Relaxed surfaces of ThRu2P2 (Pnma)

Miller indices refer to the conventional cell with roughly a = 7.6 Å, b = 4.2 Å, c = 10.5 Å. A slab's termination, or an adsorbate's site, needn't be the most stable one. Unless it was free, the lattice is the bulk crystal's, which may come from another functional.

A (001) slab (8 P, 8 Ru and 4 Th atoms), relaxed in r2SCAN:
20
Lattice="4.1537 0 0 0 7.5528 0 0 0 24.3972" pbc="T T F"
Th 3.115 5.742 7.926
P 1.038 3.577 7.994
Ru 1.038 1.029 8.412
Ru 3.115 2.987 9.051
P 3.115 0.736 9.263
P 1.038 6.806 9.867
Ru 1.038 4.608 10.114
Ru 3.115 6.555 10.942
P 3.115 3.968 11.243
Th 1.038 1.754 11.355
Th 1.038 5.53 13.042
P 3.115 0.192 13.154
Ru 3.115 2.778 13.456
Ru 1.038 0.832 14.283
P 1.038 3.03 14.53
P 3.115 4.513 15.134
Ru 3.115 6.764 15.347
Ru 1.038 4.805 15.985
P 1.038 7.353 16.403
Th 3.115 1.966 16.471

A (100) slab (16 P, 16 Ru and 8 Th atoms), relaxed in r2SCAN:
40
Lattice="4.1537 0 0 0 10.4767 0 0 0 30.265" pbc="T T F"
P 3.115 6.643 7.966
P 3.115 0.662 8.217
Ru 1.038 5.928 8.57
Ru 1.038 1.4 8.888
Th 1.038 8.847 9.18
Th 3.115 3.55 9.341
Ru 3.115 6.688 10.45
Ru 3.115 0.549 10.587
P 1.038 5.641 10.716
P 1.038 1.664 11.159
P 3.115 8.833 11.537
P 3.115 4.889 12.02
Ru 1.038 9.954 12.194
Ru 1.038 3.863 12.328
Th 1.038 7.042 13.156
Th 3.115 1.771 13.361
Ru 3.115 9.105 14.18
Ru 3.115 4.732 14.266
P 1.038 10.146 14.406
P 1.038 3.589 14.884
P 3.115 6.888 15.381
P 3.115 0.331 15.859
Ru 1.038 5.745 15.999
Ru 1.038 1.372 16.085
Th 1.038 8.706 16.904
Th 3.115 3.435 17.109
Ru 3.115 6.614 17.938
Ru 3.115 0.522 18.071
P 1.038 5.588 18.245
P 1.038 1.643 18.728
P 3.115 8.813 19.106
P 3.115 4.836 19.549
Ru 1.038 9.928 19.678
Ru 1.038 3.789 19.816
Th 1.038 6.927 20.924
Th 3.115 1.63 21.085
Ru 3.115 9.077 21.377
Ru 3.115 4.549 21.695
P 1.038 9.815 22.048
P 1.038 3.833 22.299

A (113) slab (40 P, 40 Ru and 20 Th atoms), relaxed in r2SCAN:
100
Lattice="8.6196 0 0 -2.6148 15.1321 0 0 0 27.148" pbc="T T F"
P 7.127 8.218 7.807
Ru 4.221 0.355 8.189
P 3.442 10.94 8.172
P 0.194 13.573 8.206
P 8.386 1.092 8.333
Ru 1.123 2.976 8.35
P 3.761 14.976 8.369
Th 0.369 10.483 8.509
Th 5.761 12.982 8.539
Th 2.775 5.475 8.64
Ru 6.489 6.049 8.64
Th 6.216 2.906 8.724
Ru 0.382 7.199 8.724
Ru 2.906 8.727 8.706
Ru 5.616 9.888 8.665
P 4.857 7.699 8.914
P 3.228 2.234 9.087
Ru 2.36 12.832 9.088
Ru 1.672 0.254 9.211
P -0.054 4.887 9.165
P 5.131 5.444 10.358
Ru -0.368 12.821 10.391
Ru 7.671 0.294 10.485
P 1.396 8.311 10.453
P 6.718 10.915 10.536
P 3.845 13.491 10.833
Ru 4.371 3.316 11.021
Th 7.026 7.81 11.029
Th 3.771 10.275 11.048
Th 4.268 0.181 11.063
Th 0.939 2.696 11.083
Ru 7.061 4.537 11.088
Ru 0.926 5.932 11.142
Ru 3.691 7.177 11.068
P 1.611 12.168 11.168
P -1.359 14.719 11.496
Ru 0.318 10.236 11.568
P 6.593 2.214 11.658
P 2.891 5.095 11.72
Ru 5.762 12.791 11.738
Ru 6.255 10.204 12.854
P 3.132 2.813 12.961
P -0.609 5.68 13.023
Ru 3.073 12.765 12.975
P 4.737 8.289 13.107
P 1.803 10.837 13.432
Ru 2.353 0.67 13.479
Ru 5.08 1.909 13.533
Th 1.75 7.689 13.51
Th 7.563 0.041 13.575
Ru 7.543 3.343 13.615
Th 5.06 5.212 13.573
Th -0.362 12.695 13.638
Ru 1.65 4.583 13.669
P -0.415 9.547 13.716
P 5.271 12.095 14.041
P 1.998 14.705 14.125
P 0.871 2.439 14.187
Ru 6.935 7.619 14.173
Ru 3.753 10.18 14.294
P 1.112 0.158 15.428
Ru 4.246 7.593 15.409
P 6.03 3.038 15.49
Ru 1.071 10.149 15.58
P 2.747 5.666 15.652
P -0.222 8.217 15.98
Ru 0.462 14.453 16.006
Ru 5.562 0.715 16.06
Ru 8.252 1.936 16.127
Th 3.064 2.557 16.065
Th -0.265 5.071 16.085
Th 6.237 10.109 16.1
Th 2.982 12.575 16.119
Ru 6.317 13.207 16.08
P 6.163 6.894 16.315
P 3.29 9.47 16.612
Ru 4.952 4.958 16.663
P -0.007 12.074 16.695
Ru 1.756 7.564 16.757
P 4.876 14.941 16.79
Ru 2.332 4.999 17.937
P 4.058 0.365 17.983
P 0.775 3.019 18.061
Ru -0.972 7.552 18.06
P 5.15 12.685 18.234
Th 6.407 2.346 18.424
Ru -1.517 11.658 18.442
Ru 1.006 13.185 18.424
Ru 4.392 10.496 18.483
Ru 3.519 14.335 18.508
Th -1.387 14.91 18.508
Th 4.247 7.402 18.609
Th 1.02 9.901 18.639
Ru 2.88 2.276 18.798
P 4.237 4.16 18.815
P 6.247 5.408 18.779
P 1.194 6.811 18.942
Ru -0.218 4.897 18.959
P 6.566 9.445 18.976
P 2.881 12.166 19.341

A (101) slab (16 P, 16 Ru and 8 Th atoms), relaxed in r2SCAN with the first 15 atoms held:
40
Lattice="4.1537 0 0 0 12.9153 0 0 0 27.5026" pbc="T T F"
Ru 1.038 5.159 11.65
Th 3.115 0.401 11.867
P 1.038 2.765 12.06
Ru 1.038 10.776 12.256
P 3.115 9.492 12.434
Ru 3.115 6.992 12.726
P 1.038 6.294 13.566
Th 3.115 3.988 13.937
P 1.038 12.235 13.938
Ru 1.038 1.698 14.339
Ru 3.115 11.218 14.335
P 3.115 0.68 14.737
Th 1.038 8.928 14.738
P 3.115 6.622 15.109
Ru 1.038 5.923 15.949
P 1.038 6.799 7.623
Th 3.115 12.22 7.872
P 3.115 9.291 8.311
Ru 3.115 6.84 8.369
Ru 1.038 10.482 8.458
Th 1.038 4.227 8.803
P 3.115 2.018 8.942
Ru 1.038 1.46 9.93
P 1.038 11.941 10.21
Ru 3.115 10.675 10.306
P 3.115 5.764 10.498
Th 1.038 8.112 10.477
Ru 3.115 3.342 10.861
P 1.038 3.454 16.198
Ru 3.115 2.227 16.361
P 3.115 10.138 16.666
Th 1.038 12.678 16.865
Ru 3.115 7.737 17.014
Ru 1.038 9.58 17.789
Th 3.115 4.657 18.032
P 1.038 7.198 18.012
Ru 1.038 2.375 18.214
P 3.115 1.281 18.632
Ru 3.115 11.415 18.607
P 1.038 11.126 19.492

A (102) slab (24 P, 24 Ru and 12 Th atoms), relaxed in r2SCAN:
60
Lattice="4.1537 0 0 0 18.3831 0 0 0 27.9128" pbc="T T F"
Th 1.038 0.179 8.018
Th 3.115 9.447 8.159
P 3.115 12.29 8.311
P 3.115 16.337 8.51
Ru 1.038 3.066 8.602
P 3.115 2.129 9.086
Ru 1.038 7.693 9.224
Ru 1.038 12.103 9.33
P 1.038 5.238 9.372
P 3.115 6.739 9.558
Ru 3.115 14.184 9.587
Ru 1.038 16.148 9.713
Ru 3.115 18.214 10.13
Ru 3.115 4.415 10.17
P 1.038 9.84 10.333
P 1.038 13.989 10.829
Ru 3.115 8.674 10.914
P 1.038 17.85 11.146
Th 1.038 2.362 11.37
Th 3.115 11.712 11.513
Th 1.038 6.413 12.055
Th 3.115 15.774 12.275
P 3.115 0.283 12.516
P 3.115 4.16 12.68
Ru 1.038 9.47 12.726
P 3.115 8.293 13.305
Ru 1.038 13.776 13.368
Ru 1.038 18.281 13.499
P 1.038 11.4 13.821
Ru 3.115 2.006 13.907
Ru 1.038 3.964 14.006
P 3.115 12.954 14.092
Ru 3.115 6.072 14.413
Ru 3.115 10.578 14.545
P 1.038 16.061 14.608
P 1.038 1.811 15.232
Ru 3.115 14.884 15.187
P 1.038 5.688 15.397
Th 1.038 8.58 15.638
Th 3.115 17.94 15.858
Th 1.038 12.642 16.4
Th 3.115 3.609 16.543
P 3.115 6.504 16.767
Ru 1.038 15.68 16.999
P 3.115 10.365 17.084
P 3.115 14.514 17.58
Ru 1.038 1.556 17.743
Ru 1.038 6.139 17.783
Ru 3.115 8.206 18.2
Ru 1.038 10.17 18.326
P 1.038 17.615 18.355
P 3.115 0.733 18.541
Ru 3.115 12.251 18.583
Ru 3.115 16.661 18.688
P 1.038 3.842 18.827
Ru 3.115 2.904 19.311
P 1.038 8.017 19.403
P 1.038 12.064 19.602
Th 1.038 14.906 19.754
Th 3.115 5.791 19.895

A (201) slab (24 P, 24 Ru and 12 Th atoms), relaxed in r2SCAN:
60
Lattice="4.1537 0 0 0 22.273 0 0 0 25.5293" pbc="T T F"
P 3.115 20.527 7.738
P 1.038 3.572 8.097
Ru 3.115 4.73 8.105
Th 3.115 1.308 8.173
P 3.115 7.414 8.212
Ru 1.038 21.422 8.166
Ru 1.038 8.36 8.561
Th 3.115 10.749 8.785
Ru 3.115 13.927 8.885
P 3.115 16.348 9.049
Th 1.038 18.776 9.443
P 1.038 13.067 9.552
Ru 1.038 15.594 9.845
P 3.115 3.586 10.01
Ru 3.115 21.203 10.065
P 1.038 0.18 10.217
Th 1.038 5.893 10.186
P 1.038 9.256 10.547
Ru 1.038 2.696 10.557
Ru 3.115 8.235 10.62
Ru 1.038 11.446 11.41
Ru 3.115 17.036 11.396
P 3.115 10.408 11.602
Th 3.115 13.745 11.686
P 3.115 19.458 11.663
Ru 1.038 20.726 11.941
P 1.038 16.174 11.979
Th 3.115 1.085 12.218
Ru 3.115 4.188 12.158
P 3.115 6.578 12.432
P 1.038 3.278 13.097
Th 1.038 8.771 13.311
Ru 1.038 5.667 13.371
P 3.115 15.955 13.55
Ru 3.115 11.403 13.589
Th 1.038 18.384 13.843
P 1.038 12.671 13.866
P 1.038 21.721 13.927
Ru 1.038 15.093 14.133
Ru 3.115 20.683 14.119
Ru 1.038 1.621 14.909
P 3.115 0.6 14.983
Ru 3.115 7.16 14.972
Th 3.115 3.963 15.344
P 3.115 9.676 15.312
P 1.038 6.27 15.519
Ru 1.038 10.926 15.464
Ru 3.115 16.535 15.684
P 3.115 19.062 15.977
Th 3.115 13.353 16.086
P 1.038 15.781 16.48
Ru 1.038 18.202 16.644
Th 1.038 21.38 16.745
Ru 3.115 1.495 16.968
P 1.038 2.442 17.318
Ru 1.038 5.126 17.424
P 3.115 6.284 17.432
Th 1.038 8.548 17.356
Ru 3.115 10.707 17.364
P 1.038 11.601 17.791
